Relaxed point defects in Ga2SeTe (P63mc)

Each is one defect in a periodic cell, named by the atoms that it adds and removes. Nearby atoms may have rearranged, and its site needn't be the most stable one. Unless it was free, the lattice is the bulk crystal's, which may come from another functional.

One interstitial Te atom (Ga28Se14Te15, charge +1, atomic moments summing to 0.7 μB), loosely relaxed in r2SCAN+rVV10:
57
Lattice="7.8379 6.7879 0 -1.9595 10.1818 0 0 0 16.524" pbc="T T T"
Ga 0.493 2.369 1.202
Se 0.659 10.996 1.387
Se 0.142 4.889 1.597
Se 3.952 4.421 1.827
Se 2.132 7.845 1.912
Se 4.115 11.282 1.909
Se 5.888 14.708 1.901
Se 5.829 7.851 2.062
Ga 0.094 9.047 2.849
Ga 2.06 12.342 2.884
Ga 5.832 5.486 3.018
Ga 2.045 5.597 2.956
Ga 6.038 12.409 2.954
Ga 3.886 9.098 3.089
Te 0.001 1.384 3.754
Ga -0.021 9.05 5.29
Ga 1.902 12.403 5.325
Ga 1.938 5.576 5.385
Ga 5.885 12.429 5.383
Ga 5.789 5.634 5.453
Ga 3.889 9.056 5.51
Ga -0.222 2.219 6.196
Te 3.852 4.414 6.739
Te 1.89 7.872 6.688
Te 3.902 11.357 6.728
Te 5.88 14.728 6.659
Te 0.067 11.22 6.818
Te -0.027 4.642 6.895
Te 5.591 7.738 7.055
Se 1.981 5.69 10.117
Se 5.895 5.661 10.12
Se 0.002 9.051 10.121
Se 3.917 9.084 10.13
Se 1.974 12.461 10.111
Se 5.872 12.467 10.114
Se 0.008 2.279 10.156
Ga 3.941 4.54 11.196
Ga 0.019 4.572 11.191
Ga 1.98 7.944 11.221
Ga 5.88 7.925 11.201
Ga 0.041 11.311 11.197
Ga 3.935 11.337 11.217
Ga 5.891 14.715 11.217
Ga 0.035 4.647 13.618
Ga 3.964 4.55 13.617
Ga 5.823 7.896 13.629
Ga 0.111 11.271 13.622
Ga 3.968 11.321 13.642
Ga 5.891 14.719 13.639
Ga 2.009 7.943 13.654
Te 0.029 2.29 14.799
Te 2.002 12.483 14.945
Te 2.013 5.678 14.964
Te 5.898 5.676 14.993
Te 0.008 9.033 14.965
Te 3.938 9.084 15.014
Te 5.89 12.468 14.983

One interstitial Te atom (Ga28Se14Te15, charge +3, atomic moments summing to 0.6 μB), relaxed in r2SCAN+rVV10:
57
Lattice="7.8379 6.7879 0 -1.9595 10.1818 0 0 0 16.524" pbc="T T T"
Te 1.955 10.177 0.159
Se 0.14 4.629 1.863
Se 4.097 4.566 1.852
Se 5.974 8.004 1.851
Se 6.058 14.839 1.867
Se 0.188 11.385 2.04
Se 4.158 11.432 2.033
Se 2.124 8.067 2.083
Ga -0.005 2.4 2.967
Ga 2.134 5.589 2.974
Ga 6.021 5.743 2.982
Ga 6.11 12.635 3.038
Ga 4.158 9.169 3.123
Ga 2.18 12.584 3.106
Ga 0.051 9.113 3.153
Ga 0.14 2.328 5.412
Ga 2.103 5.788 5.416
Ga 6.003 5.752 5.417
Ga 4.061 9.156 5.528
Ga 2.103 12.547 5.515
Ga 5.983 12.568 5.468
Ga 0.091 9.14 5.562
Te 0.146 4.613 6.662
Te 4.047 4.651 6.748
Te 2.095 7.996 6.777
Te 6.045 7.999 6.755
Te 0.126 11.434 6.78
Te 4.066 11.414 6.808
Te 5.964 14.792 6.81
Se -0.159 2.257 10.024
Se 1.816 5.594 10.013
Se 5.732 5.633 10.05
Se -0.148 9.02 10.023
Se 3.796 9.005 10.05
Se 1.832 12.422 10.045
Se 5.785 12.402 9.987
Ga -0.122 4.496 11.147
Ga 3.778 4.486 11.089
Ga 1.82 7.856 11.06
Ga 5.762 7.896 11.107
Ga -0.157 11.294 11.065
Ga 3.835 11.293 11.056
Ga 5.747 14.645 11.059
Ga 3.743 4.708 13.533
Ga 1.742 7.805 13.471
Ga -0.232 11.265 13.475
Ga 3.859 11.299 13.469
Ga 5.588 14.537 13.485
Ga -0.152 4.491 13.587
Ga 5.957 7.78 13.551
Te -0.262 8.965 14.736
Te 3.768 8.97 14.722
Te 1.794 12.403 14.728
Te -0.113 2.243 14.977
Te 1.778 5.642 14.965
Te 5.735 5.591 14.956
Te 5.71 12.374 14.961

One interstitial Te atom (Ga28Se14Te15, charge -1, atomic moments summing to 0.6 μB), loosely relaxed in r2SCAN+rVV10:
57
Lattice="7.8379 6.7879 0 -1.9595 10.1818 0 0 0 16.524" pbc="T T T"
Se 0.039 4.489 1.738
Se 5.915 7.884 1.734
Se 5.919 14.666 1.73
Se 3.96 4.49 1.798
Se 1.999 7.902 1.763
Se 0.008 11.273 1.794
Se 3.983 11.275 1.793
Ga -0.005 2.243 2.847
Ga 0.011 9.001 2.85
Ga 5.936 12.423 2.848
Ga 1.97 5.635 2.854
Ga 5.933 5.634 2.851
Ga 3.961 9.005 2.854
Ga 1.987 12.391 2.87
Ga -0.011 2.251 5.262
Ga 1.972 5.642 5.281
Ga 5.928 5.637 5.282
Ga 0 9.003 5.273
Ga 3.954 9.01 5.272
Ga 1.983 12.396 5.297
Ga 5.929 12.418 5.265
Te 0.038 4.494 6.614
Te 3.959 4.506 6.573
Te 1.989 7.913 6.594
Te 5.911 7.895 6.619
Te -0.015 11.274 6.565
Te 3.991 11.271 6.577
Te 5.913 14.656 6.623
Te 1.952 12.047 9.459
Se 1.775 5.82 9.719
Se 5.986 5.729 9.82
Se -0.175 8.988 10.049
Se 3.95 8.968 10.024
Se 0.049 2.319 10.065
Se 5.855 12.363 10.073
Ga 1.88 7.925 11.012
Ga 5.95 7.891 11.047
Ga 0.055 11.272 11.045
Ga 3.839 11.263 11.044
Ga 0.112 4.589 11.095
Ga 3.846 5.67 11.122
Ga 5.74 14.635 11.094
Se 3.587 3.638 12.233
Ga 0.107 4.522 13.531
Ga 1.999 7.745 13.463
Ga 5.896 7.791 13.476
Ga 0.12 11.254 13.501
Ga 3.791 11.266 13.494
Ga 5.777 14.616 13.517
Ga 3.865 4.345 14.436
Te 0.048 2.203 14.756
Te -0.036 8.927 14.753
Te 3.923 8.942 14.77
Te 5.823 12.328 14.774
Te 5.979 5.67 15.058
Te 1.805 5.717 15.163
Te 1.959 12.07 15.281

One interstitial Se atom (Ga28Se15Te14, charge +2), loosely relaxed in r2SCAN+rVV10:
57
Lattice="7.8379 6.7879 0 -1.9595 10.1818 0 0 0 16.524" pbc="T T T"
Se 5.935 7.849 1.606
Se 0.254 11.196 1.559
Se 4.01 4.534 1.743
Se 0.117 4.558 1.684
Se 2.114 7.853 1.845
Se 4.067 11.245 1.794
Se 5.942 14.639 1.817
Ga 0.208 2.193 2.295
Ga 2.085 12.438 2.724
Ga 0.087 9.005 2.789
Ga 2.043 5.585 2.902
Ga 5.949 5.678 2.872
Ga 4.087 8.993 2.901
Ga 5.988 12.365 2.914
Se -0.146 1.629 4.566
Ga 2.087 12.577 5.148
Ga 0.001 8.896 5.212
Ga 1.949 5.56 5.349
Ga 5.92 5.772 5.333
Ga 4.046 9.007 5.355
Ga 5.875 12.38 5.363
Te -0.144 11.404 6.189
Te 1.977 7.923 6.584
Te 3.841 11.294 6.642
Te 5.883 14.722 6.629
Te 3.951 4.491 6.661
Te -0.009 4.804 7.004
Te 5.527 7.706 7.165
Ga -0.199 2.326 7.697
Se 0.014 9.046 10.015
Se 1.982 12.435 10.028
Se 5.884 5.618 10.092
Se 2.007 5.676 10.069
Se 3.911 9.082 10.087
Se 5.871 12.47 10.071
Se 0.021 2.262 10.201
Ga 3.93 4.488 11.185
Ga 0.029 4.67 11.181
Ga 1.971 7.935 11.166
Ga 5.786 7.851 11.191
Ga 0.158 11.226 11.182
Ga 3.941 11.336 11.187
Ga 5.916 14.724 11.182
Ga 0.032 4.546 13.609
Ga 3.945 4.508 13.607
Ga 1.988 7.915 13.595
Ga 5.886 7.911 13.614
Ga 0.055 11.289 13.613
Ga 3.954 11.315 13.607
Ga 5.922 14.696 13.605
Te 0.024 2.26 14.865
Te 5.904 5.646 14.904
Te 1.986 5.661 14.919
Te 0.025 9.035 14.928
Te 3.927 9.057 14.919
Te 1.99 12.441 14.927
Te 5.896 12.44 14.929

One interstitial Se atom (Ga28Se15Te14, charge +4), loosely relaxed in r2SCAN+rVV10:
57
Lattice="7.8379 6.7879 0 -1.9595 10.1818 0 0 0 16.524" pbc="T T T"
Se 7.793 6.88 0.012
Se 0.052 4.495 1.823
Se 3.968 4.573 1.836
Se 1.932 7.916 1.813
Se 3.946 11.331 1.814
Se -0.024 11.298 1.934
Se 5.897 14.736 1.914
Se 5.937 7.89 1.953
Ga 1.97 5.666 2.935
Ga 3.842 9.074 2.869
Ga 5.93 12.383 2.898
Ga 2.013 12.507 2.87
Ga 5.878 5.618 3.043
Ga 0.033 9.022 3.016
Ga 0.017 2.323 3.051
Ga 3.963 8.999 5.337
Ga 1.893 12.439 5.343
Ga 5.92 12.507 5.347
Ga 1.953 5.673 5.371
Ga 0.003 9.059 5.437
Ga 0.006 2.28 5.472
Ga 5.891 5.665 5.471
Te 3.934 11.316 6.514
Te 3.91 4.501 6.666
Te 0.003 4.566 6.704
Te 2.007 7.933 6.677
Te 5.882 7.935 6.738
Te 0.022 11.313 6.732
Te 5.906 14.7 6.738
Se 1.949 5.666 10.033
Se 5.815 12.444 10.039
Se -0.02 2.235 10.059
Se 5.875 5.665 10.085
Se 3.898 9.045 10.08
Se -0.027 9.056 10.106
Se 1.951 12.418 10.066
Ga -0.03 4.51 10.997
Ga 3.929 4.51 11.065
Ga 1.942 7.916 11.114
Ga 5.864 7.929 11.161
Ga 0 11.324 11.169
Ga 3.906 11.293 11.179
Ga 5.867 14.683 11.157
Ga -0.051 4.809 13.422
Ga 3.762 4.404 13.504
Ga 2.109 7.82 13.559
Ga 5.858 7.942 13.597
Ga 0.045 11.34 13.609
Ga 3.907 11.274 13.615
Ga 5.876 14.667 13.589
Te 5.841 5.625 14.936
Te 0.022 9.025 14.946
Te 0.01 2.286 15.043
Te 1.923 5.571 14.965
Te 3.897 9.016 15.033
Te 5.872 12.391 14.98
Te 1.992 12.452 15.005

One interstitial Se atom (Ga28Se15Te14, charge -2), loosely relaxed in r2SCAN+rVV10:
57
Lattice="7.8379 6.7879 0 -1.9595 10.1818 0 0 0 16.524" pbc="T T T"
Se 1.979 1.837 1.377
Se 2.166 7.735 1.592
Se 5.734 14.604 1.65
Se 4.094 4.627 1.87
Se -0.043 4.682 1.923
Se 5.965 8.04 1.919
Se 3.823 11.29 1.894
Ga 0.049 8.116 2.807
Ga 0.186 2.358 2.916
Ga 2.046 5.652 2.941
Ga 6.001 5.758 2.93
Ga 3.847 9.032 2.915
Ga 1.838 12.52 2.907
Ga 5.77 12.486 2.966
Se 0.16 10.143 4.002
Ga 0.053 8.103 5.251
Ga 3.812 9.04 5.343
Ga 0.185 2.272 5.37
Ga 2.02 5.703 5.406
Ga 5.991 5.728 5.353
Ga 1.792 12.437 5.369
Ga 5.808 12.545 5.401
Te -0.014 4.596 6.641
Te 5.914 8.03 6.578
Te 3.844 11.308 6.615
Te 4.042 4.561 6.656
Te 5.847 14.755 6.847
Te 2.05 7.887 6.899
Te -0.001 11.572 7.059
Se -0.054 2.296 10.112
Se 1.924 5.691 10.128
Se 5.846 5.708 10.1
Se -0.043 9.097 10.142
Se 3.875 9.093 10.103
Se 1.944 12.495 10.114
Se 5.838 12.49 10.098
Ga -0.042 4.557 11.192
Ga 3.911 4.571 11.203
Ga 1.935 7.959 11.216
Ga 5.837 7.963 11.203
Ga -0.018 11.375 11.208
Ga 3.901 11.352 11.2
Ga 5.84 14.746 11.214
Ga -0.034 4.553 13.619
Ga 3.91 4.56 13.631
Ga 1.939 7.95 13.647
Ga 5.847 7.967 13.626
Ga 3.901 11.345 13.623
Ga -0.02 11.375 13.649
Ga 5.847 14.746 13.646
Te 1.922 5.672 14.95
Te -0.054 2.309 14.969
Te 5.839 5.715 14.967
Te -0.033 9.1 14.964
Te 3.884 9.093 14.973
Te 1.952 12.487 14.964
Te 5.846 12.474 14.962

One interstitial Se atom (Ga28Se15Te14, charge -4), relaxed in r2SCAN+rVV10:
57
Lattice="7.8379 6.7879 0 -1.9595 10.1818 0 0 0 16.524" pbc="T T T"
Se 2.099 12.316 0.111
Se 5.958 7.87 1.937
Se 0.287 4.514 1.981
Se 1.98 8.023 2
Se 5.944 14.539 1.987
Se 4.032 4.872 2.06
Se -0.255 11.125 2.086
Se 4.414 11.068 2.107
Ga 2.082 12.412 2.442
Ga -0.036 2.256 3.092
Ga 6.05 5.68 3.079
Ga 2.083 5.805 3.121
Ga 4.061 8.904 3.107
Ga -0.065 8.963 3.12
Ga 6.177 12.315 3.13
Ga 2.059 12.436 4.987
Ga 0.003 2.319 5.501
Ga 1.999 5.714 5.523
Ga 6.051 5.705 5.486
Ga 0.064 8.983 5.529
Ga 4.013 8.95 5.509
Ga 6.063 12.464 5.53
Te 4.043 4.453 6.593
Te 3.963 11.334 6.598
Te 0.157 11.374 6.607
Te 0.129 4.515 6.921
Te 2.049 7.932 6.915
Te 5.983 7.911 6.908
Te 5.962 14.697 6.911
Se 2.178 12.57 9.938
Se 5.926 5.795 10.022
Se 5.902 12.56 10.015
Se -0.215 2.439 10.052
Se 1.901 5.649 10.085
Se -0.005 8.979 10.082
Se 3.823 9.011 10.063
Ga 3.995 4.647 11.044
Ga 4.045 11.309 11.056
Ga -0.101 4.6 11.203
Ga 1.903 7.92 11.186
Ga 0.16 11.542 11.173
Ga 5.864 14.838 11.243
Ga 5.888 7.974 11.251
Ga -1.41 10.589 12.84
Ga 3.871 4.556 13.441
Ga 3.92 11.28 13.47
Ga 1.803 7.9 13.615
Ga -0.158 4.496 13.652
Ga 5.721 7.93 13.699
Ga 5.791 14.639 13.681
Te 1.543 12.218 13.792
Te -0.048 2.21 14.929
Te 1.905 5.58 14.881
Te -0.117 9.126 14.9
Te 3.704 9.105 14.944
Te 5.713 5.585 14.97
Te 5.7 12.39 15.038

One interstitial Se atom (Ga28Se15Te14, charge +1, atomic moments summing to 0.7 μB), loosely relaxed in r2SCAN+rVV10:
57
Lattice="7.8379 6.7879 0 -1.9595 10.1818 0 0 0 16.524" pbc="T T T"
Se 0.232 11.22 1.421
Se 5.831 7.83 1.468
Se 0.05 4.559 1.655
Se 3.98 4.46 1.819
Se 2.093 7.868 1.842
Se 3.972 11.302 1.849
Se 5.957 14.723 1.86
Ga 0.093 2.165 2.131
Ga 0.126 9.108 2.804
Ga 2.013 5.572 2.861
Ga 5.915 5.732 2.867
Ga 4.094 9.007 2.86
Ga 1.914 12.373 2.881
Ga 5.944 12.417 2.874
Se 0.189 1.281 4.301
Ga 1.95 5.612 5.291
Ga 5.855 5.802 5.315
Ga 4.116 9.048 5.317
Ga -0.023 9.343 5.258
Ga 1.841 12.387 5.347
Ga 5.947 12.476 5.297
Te 2.01 7.962 6.436
Ga 0.017 2.237 6.461
Te 5.921 14.8 6.523
Te 3.928 4.503 6.598
Te 3.972 11.356 6.565
Te 0.024 4.749 6.876
Te 5.665 7.796 7.083
Te 0.269 11.218 7.159
Se 1.969 5.652 10.117
Se 3.911 9.055 10.136
Se 5.879 12.441 10.108
Se 0 2.26 10.176
Se 5.885 5.633 10.151
Se -0.013 9.023 10.156
Se 1.97 12.439 10.16
Ga 0.012 4.549 11.22
Ga 3.924 4.524 11.215
Ga 1.974 7.903 11.213
Ga 5.87 7.904 11.229
Ga 0.022 11.287 11.237
Ga 3.952 11.31 11.215
Ga 5.881 14.674 11.233
Ga 3.923 4.51 13.639
Ga 1.976 7.898 13.639
Ga 3.946 11.308 13.642
Ga 0.012 4.55 13.651
Ga 5.866 7.898 13.657
Ga 0.037 11.282 13.661
Ga 5.889 14.674 13.655
Te 0.005 2.26 14.913
Te 1.981 12.443 14.95
Te 1.974 5.65 14.974
Te 5.879 5.628 14.951
Te 0.003 9.015 14.956
Te 3.902 9.053 14.96
Te 5.875 12.43 14.99

One interstitial Se atom (Ga28Se15Te14, charge +3, atomic moments summing to 0.7 μB), loosely relaxed in r2SCAN+rVV10:
57
Lattice="7.8379 6.7879 0 -1.9595 10.1818 0 0 0 16.524" pbc="T T T"
Se 0.022 0.147 0.047
Se 0.226 4.543 1.844
Se 2.118 7.957 1.841
Se 4.146 4.605 1.881
Se 4.123 11.383 1.853
Se 6.09 14.795 1.933
Se 6.157 7.942 1.967
Se 0.283 11.397 2.007
Ga 4.017 9.132 2.911
Ga 6.106 12.428 2.937
Ga 2.15 5.702 2.965
Ga 0.226 9.104 3.029
Ga 2.224 12.561 2.991
Ga 0.269 2.358 3.055
Ga 6.061 5.668 3.05
Ga 2.123 5.701 5.399
Ga 0.171 9.098 5.448
Ga 4.125 9.056 5.365
Ga 2.122 12.493 5.437
Ga 6.081 12.513 5.38
Ga 0.183 2.322 5.469
Ga 6.051 5.697 5.476
Te 4.125 11.338 6.632
Te 0.177 4.593 6.734
Te 4.08 4.565 6.734
Te 2.167 7.967 6.699
Te 6.057 7.972 6.737
Te 0.191 11.353 6.746
Te 6.068 14.731 6.741
Se -0.191 2.206 10.043
Se 1.759 5.635 10.032
Se 5.682 5.611 10.05
Se 1.788 12.377 10.001
Se 5.661 12.391 10.023
Se -0.194 9.006 10.073
Se 3.719 9.007 10.063
Ga -0.196 4.464 11.024
Ga 3.719 4.445 11.069
Ga 1.767 7.885 11.118
Ga 5.684 7.873 11.13
Ga -0.156 11.285 11.105
Ga 3.728 11.264 11.146
Ga 5.683 14.643 11.112
Ga 3.634 4.384 13.485
Ga -0.215 4.775 13.455
Ga -0.124 11.281 13.53
Ga 5.596 14.624 13.538
Ga 1.931 7.792 13.571
Ga 5.649 7.823 13.556
Ga 3.709 11.244 13.58
Te 5.554 5.536 14.837
Te -0.239 8.981 14.848
Te -0.199 2.171 14.922
Te 1.756 5.554 14.942
Te 5.666 12.371 14.945
Te 3.741 8.998 14.978
Te 1.764 12.378 14.958

One interstitial Se atom (Ga28Se15Te14, charge -1, atomic moments summing to 0.6 μB), loosely relaxed in r2SCAN+rVV10:
57
Lattice="7.8379 6.7879 0 -1.9595 10.1818 0 0 0 16.524" pbc="T T T"
Se 0.014 11.841 1.364
Se 2.151 7.735 1.521
Se 5.761 14.6 1.608
Se -0.041 4.59 1.82
Se 4.08 4.564 1.855
Se 5.956 7.987 1.882
Se 3.816 11.241 1.87
Ga 0.175 2.295 2.825
Ga 2.032 5.629 2.807
Ga 1.812 12.448 2.837
Ga 5.78 12.444 2.839
Ga 6.015 5.704 2.885
Ga 0.061 7.876 2.912
Ga 3.828 8.967 2.881
Se 0.252 9.925 3.992
Ga 0.152 2.307 5.28
Ga 5.993 5.735 5.309
Ga 1.911 5.827 5.256
Ga 3.839 9.049 5.318
Ga 1.838 12.499 5.292
Ga 5.86 12.564 5.268
Ga 0.052 9.227 6.209
Te 3.956 4.645 6.54
Te 3.871 11.366 6.55
Te -0.01 4.628 6.569
Te 5.952 8.031 6.56
Te 2.118 7.868 6.938
Te 5.786 14.679 6.864
Te 0.012 11.671 7.077
Se -0.059 2.291 10.147
Se 1.921 5.673 10.141
Se 5.84 5.699 10.108
Se 3.879 9.086 10.118
Se 1.944 12.486 10.146
Se 5.842 12.477 10.116
Se -0.04 9.088 10.163
Ga -0.041 4.553 11.223
Ga 3.91 4.566 11.223
Ga 1.944 7.941 11.234
Ga 5.83 7.946 11.224
Ga 3.908 11.34 11.216
Ga -0.023 11.367 11.24
Ga 5.83 14.735 11.229
Ga -0.035 4.539 13.642
Ga 3.918 4.555 13.647
Ga 5.839 7.948 13.645
Ga 3.9 11.336 13.633
Ga 1.934 7.931 13.664
Ga -0.021 11.356 13.672
Ga 5.845 14.733 13.663
Te -0.059 2.29 14.971
Te 1.926 5.651 14.959
Te 5.844 5.701 14.986
Te -0.036 9.083 14.975
Te 3.879 9.086 14.973
Te 1.954 12.481 14.964
Te 5.841 12.458 14.969

One interstitial Se atom (Ga28Se15Te14, charge -3, atomic moments summing to 0.6 μB), relaxed in r2SCAN+rVV10:
57
Lattice="7.8379 6.7879 0 -1.9595 10.1818 0 0 0 16.524" pbc="T T T"
Se 2.581 12.171 0.129
Se 0.248 4.53 1.95
Se 5.949 7.854 1.911
Se 5.953 14.579 1.941
Se 3.985 4.82 1.98
Se 2.007 8.008 1.958
Se -0.203 11.199 1.972
Se 4.392 11.09 2.2
Ga 2.02 12.438 2.478
Ga -0.034 2.266 3.048
Ga 6.016 5.645 3.043
Ga -0.021 9.001 3.047
Ga 2.062 5.786 3.092
Ga 4.062 8.872 3.117
Ga 6.19 12.38 3.133
Ga 2.039 12.464 5.01
Ga 0.005 2.31 5.466
Ga 2.002 5.718 5.502
Ga 6.011 5.691 5.464
Ga 0.054 9.026 5.469
Ga 4.01 8.956 5.515
Ga 6.065 12.494 5.528
Te 4.024 4.46 6.615
Te 0.149 11.385 6.595
Te 3.956 11.354 6.574
Te 0.125 4.51 6.883
Te 2.015 7.948 6.875
Te 5.986 7.905 6.88
Te 5.966 14.738 6.877
Se 5.88 12.518 10.032
Se 2.1 12.559 9.972
Se -0.105 2.366 10.054
Se 1.902 5.674 10.072
Se 5.91 5.756 10.054
Se -0.025 9.046 10.092
Se 3.852 9.031 10.072
Ga 3.954 4.628 11.073
Ga 3.983 11.323 11.07
Ga -0.071 4.565 11.174
Ga 1.902 7.948 11.174
Ga 5.932 7.949 11.245
Ga 5.874 14.819 11.247
Ga 0.122 11.523 11.253
Ga -1.397 10.576 12.958
Ga 3.833 4.561 13.478
Ga 3.843 11.29 13.485
Ga -0.143 4.466 13.616
Ga 1.787 7.92 13.604
Ga 5.727 7.923 13.681
Ga 5.784 14.625 13.681
Te 1.505 12.267 14.124
Te 1.865 5.607 14.879
Te 3.711 9.085 14.922
Te -0.092 2.225 14.978
Te 5.714 5.591 14.96
Te -0.125 9.087 14.952
Te 5.715 12.358 14.986

Ga in place of one Te atom (Ga29Se14Te13, charge +1), relaxed in r2SCAN+rVV10:
56
Lattice="7.8379 6.7879 0 -1.9595 10.1818 0 0 0 16.524" pbc="T T T"
Se 3.947 4.521 1.788
Se 1.982 7.92 1.793
Se -0.019 11.323 1.827
Se 3.918 11.314 1.791
Se 5.9 14.686 1.792
Se 0.022 4.496 1.924
Se 5.91 7.922 1.92
Ga 5.896 5.59 2.926
Ga 2.03 5.684 2.923
Ga 0.001 9.032 2.905
Ga 3.885 9.084 2.93
Ga 1.958 12.45 2.906
Ga 5.837 12.451 2.927
Ga 0.036 2.23 3.055
Ga 0.003 9.049 5.341
Ga 1.968 12.434 5.346
Ga 5.885 5.644 5.359
Ga 1.98 5.657 5.354
Ga 3.914 9.063 5.361
Ga 5.867 12.446 5.356
Ga 0.017 2.252 5.465
Te 3.936 4.509 6.677
Te 0.015 4.558 6.678
Te 1.97 7.916 6.674
Te 5.864 7.898 6.687
Te 0.05 11.286 6.703
Te 3.934 11.314 6.695
Te 5.902 14.704 6.678
Se -0.009 2.278 9.834
Se 5.906 5.646 10.089
Se 1.949 5.677 10.077
Se -0.012 9.082 10.104
Se 3.904 9.057 10.108
Se 5.848 12.436 10.099
Se 1.937 12.496 10.123
Ga 5.97 7.96 11.042
Ga -0.002 4.452 11.057
Ga -0.075 11.391 11.143
Ga 3.927 4.582 11.192
Ga 1.944 7.928 11.168
Ga 3.886 11.326 11.198
Ga 5.91 14.69 11.182
Ga 0.081 4.099 13.489
Ga 6.269 7.993 13.483
Ga 1.459 1.485 13.574
Ga 3.96 4.649 13.625
Ga 1.89 7.906 13.603
Ga 3.798 11.269 13.629
Ga 5.994 14.655 13.618
Te 4.089 8.913 14.838
Te 5.953 12.235 14.849
Te 1.832 5.555 14.922
Te 6.021 5.727 14.931
Te -0.02 9.241 14.906
Te 1.799 12.519 14.884
Ga 7.146 9.493 16.229

Ga in place of one Te atom (Ga29Se14Te13, charge +3), loosely relaxed in r2SCAN+rVV10:
56
Lattice="7.8379 6.7879 0 -1.9595 10.1818 0 0 0 16.524" pbc="T T T"
Se 3.958 4.557 1.743
Se 1.971 7.928 1.742
Se 3.89 11.327 1.737
Se 5.897 14.688 1.737
Se -0.005 4.428 1.793
Se 5.979 8.003 1.787
Se -0.064 11.368 1.782
Ga 5.927 5.642 2.838
Ga 2.008 5.68 2.839
Ga -0.011 9.033 2.847
Ga 3.886 9.098 2.857
Ga 5.816 12.439 2.855
Ga 1.954 12.491 2.854
Ga 0.024 2.26 3.07
Ga 1.932 5.651 5.278
Ga 5.883 5.701 5.278
Ga -0.011 9.087 5.283
Ga 3.939 9.057 5.294
Ga 5.89 12.446 5.291
Ga 1.946 12.454 5.29
Ga -0.002 2.277 5.476
Te 3.926 4.549 6.573
Te 1.964 7.925 6.57
Te 3.929 11.324 6.597
Te 5.881 14.721 6.585
Te 0.004 4.574 6.673
Te 5.855 7.913 6.677
Te 0.041 11.307 6.671
Se -0.006 2.261 9.998
Se 1.945 5.646 10.132
Se 5.884 5.649 10.137
Se -0.002 9.04 10.114
Se 5.841 12.427 10.146
Se 1.972 12.469 10.123
Se 3.894 9.036 10.161
Ga -0.01 4.473 11.103
Ga 5.928 7.933 11.097
Ga -0.017 11.339 11.061
Ga 3.924 4.543 11.237
Ga 1.941 7.896 11.227
Ga 3.897 11.3 11.25
Ga 5.893 14.691 11.217
Ga 0.196 11.24 13.504
Ga -0.029 4.665 13.564
Ga 5.748 7.832 13.558
Ga 5.908 14.699 13.648
Ga 3.914 4.6 13.669
Ga 1.898 7.873 13.668
Ga 3.851 11.294 13.684
Te 5.936 5.689 15.029
Te 3.923 9 15.018
Te -0.041 9.12 15.019
Te 5.859 12.382 15.017
Te 1.88 12.512 15.025
Te 1.888 5.599 15.058
Ga -0.258 2.432 16.299

Ga in place of one Te atom (Ga29Se14Te13, charge -1), loosely relaxed in r2SCAN+rVV10:
56
Lattice="7.8379 6.7879 0 -1.9595 10.1818 0 0 0 16.524" pbc="T T T"
Se 0.032 4.513 1.847
Se 3.956 4.526 1.821
Se 1.98 7.904 1.83
Se 3.948 11.31 1.827
Se 5.904 14.699 1.821
Se 5.898 7.912 1.864
Se 0.037 11.311 1.853
Ga 0.018 2.256 2.948
Ga 1.99 5.647 2.929
Ga 5.896 5.639 2.94
Ga 0.012 9.033 2.927
Ga 3.918 9.054 2.934
Ga 5.892 12.443 2.926
Ga 1.995 12.453 2.931
Ga 0.013 2.258 5.379
Ga 1.983 5.652 5.361
Ga 5.894 5.652 5.372
Ga 0.012 9.048 5.361
Ga 3.934 9.054 5.365
Ga 1.981 12.449 5.365
Ga 5.902 12.445 5.36
Te 0.033 4.525 6.693
Te 3.946 4.521 6.706
Te 1.988 7.914 6.69
Te 5.898 7.914 6.699
Te 0.034 11.307 6.692
Te 3.953 11.313 6.693
Te 5.907 14.703 6.703
Se -0.01 2.219 9.923
Se 1.914 5.624 10.088
Se 5.861 5.702 10.111
Se -0.039 9.076 10.103
Se 3.832 9.066 10.061
Se 5.841 12.442 10.107
Se 1.953 12.508 10.087
Ga -0.03 4.411 11.147
Ga 3.923 4.567 11.204
Ga 1.903 7.89 11.152
Ga 5.885 8.006 11.158
Ga 3.868 11.318 11.18
Ga 5.867 14.717 11.195
Ga -0.01 11.374 11.264
Ga -0.149 3.822 13.533
Ga 3.941 4.706 13.649
Ga 1.833 7.831 13.577
Ga 6.027 8.472 13.581
Ga 3.83 11.321 13.616
Ga 5.88 14.722 13.629
Ga 1.709 1.566 13.723
Te 1.718 5.446 14.841
Te 5.994 5.998 14.841
Te -0.016 9.203 14.84
Te 5.897 12.35 14.841
Te 3.784 8.997 14.898
Te 2.001 12.596 14.944
Ga -0.043 1.976 15.652

Ga in place of one Te atom (Ga29Se14Te13, charge -3), loosely relaxed in r2SCAN+rVV10:
56
Lattice="7.8379 6.7879 0 -1.9595 10.1818 0 0 0 16.524" pbc="T T T"
Se 0.035 4.51 1.784
Se 3.954 4.498 1.822
Se 1.978 7.905 1.82
Se 5.903 7.888 1.807
Se 0.038 11.289 1.814
Se 3.953 11.294 1.824
Se 5.907 14.694 1.822
Ga 0.015 2.246 2.866
Ga 1.98 5.63 2.909
Ga 5.894 5.619 2.916
Ga 0.016 9.027 2.915
Ga 3.932 9.012 2.915
Ga 1.99 12.406 2.918
Ga 5.901 12.42 2.912
Ga 0.012 2.289 5.311
Ga 1.985 5.674 5.346
Ga 3.923 9.077 5.349
Ga 5.889 5.665 5.35
Ga 0.011 9.051 5.351
Ga 1.994 12.467 5.353
Ga 5.872 12.468 5.351
Te 0.02 4.544 6.67
Te 3.947 4.543 6.714
Te 1.989 7.929 6.702
Te 5.903 7.942 6.667
Te 0.022 11.331 6.66
Te 3.944 11.323 6.723
Te 5.898 14.726 6.71
Se -0.039 2.275 10.015
Se 1.934 5.66 10.082
Se 5.847 5.683 10.092
Se -0.051 9.07 10.09
Se 3.856 9.092 10.067
Se 5.828 12.45 10.097
Se 1.919 12.483 10.072
Ga 3.911 4.545 11.191
Ga 1.926 7.933 11.159
Ga 3.862 11.34 11.188
Ga 5.851 14.719 11.187
Ga -0.023 4.487 11.282
Ga 5.876 7.98 11.288
Ga -0.056 11.371 11.309
Ga 3.904 4.537 13.625
Ga 1.926 7.913 13.579
Ga 3.876 11.324 13.622
Ga 5.845 14.733 13.617
Ga -0.044 4.01 13.722
Ga 6.232 8.237 13.748
Ga 1.531 1.427 13.766
Te 1.876 5.642 14.841
Te -0.022 9.095 14.847
Te 5.883 12.445 14.836
Te 5.837 5.743 14.859
Te 3.878 9.039 14.868
Te 1.892 12.431 14.886
Ga -0.041 2.256 15.54
